Relaxed surfaces of ZnBeS2 (R3m)

Miller indices refer to the conventional cell with roughly a = 3.7 Å, c = 17.9 Å. A slab's termination, or an adsorbate's site, needn't be the most stable one. Unless it was free, the lattice is the bulk crystal's, which may come from another functional.

A (11-20) slab (7 Be, 14 S and 7 Zn atoms), relaxed in r2SCAN:
28
Lattice="6.286 0 0 2.0953 5.9561 0 0 0 24.8276" pbc="T T F"
S 4.227 4.996 6.687
S 6.247 2.321 7.093
Zn 0.256 0.101 7.266
Be 4.411 3.137 7.482
Zn 5.175 5.906 8.601
S 7.286 5.033 8.748
S 3.09 2.286 8.849
Be 7.278 2.944 8.813
S 4.164 5.061 10.542
S 6.245 2.308 10.639
Be 4.153 2.957 10.645
Zn 8.328 5.943 10.593
S 3.098 2.313 12.414
Be 7.283 2.955 12.414
S 7.288 5.047 12.414
Zn 5.178 5.939 12.414
S 6.245 2.308 14.188
Be 4.153 2.957 14.182
Zn 8.328 5.943 14.235
S 4.164 5.061 14.286
S 3.09 2.286 15.979
Be 7.278 2.944 16.014
S 7.286 5.033 16.079
Zn 5.175 5.906 16.227
Be 4.411 3.137 17.346
Zn 0.256 0.101 17.562
S 6.247 2.321 17.735
S 4.227 4.996 18.141

A (01-18) slab (7 Be, 14 S and 7 Zn atoms), relaxed in r2SCAN with the first 12 atoms held:
28
Lattice="3.6292 0 0 0 10.2821 0 0 0 25.0596" pbc="T T F"
S 0 1.256 10.611
Zn 1.815 2.633 10.74
Be 1.815 7.766 10.729
S 0 6.536 10.807
S 1.815 8.976 12.432
Be 0 5.204 12.55
Zn 0 0.071 12.56
S 1.815 3.974 12.628
S 0 6.414 14.253
S 0 1.412 14.448
Be 1.815 2.642 14.371
Zn 1.815 7.791 14.381
S 0 6.461 6.748
S 0 1.208 7.211
Zn 1.815 7.568 7.378
Be 1.815 2.148 7.602
S 1.815 3.844 8.746
Zn 0 5.281 8.743
Be 0 0.002 8.922
S 1.815 9.092 9.05
S 1.815 3.831 16.141
Be 0 0.11 16.236
S 1.815 9.216 16.181
Zn 0 5.249 16.26
Be 1.815 7.653 17.509
Zn 1.815 2.165 17.643
S 0 6.778 17.993
S 0 0.993 18.133
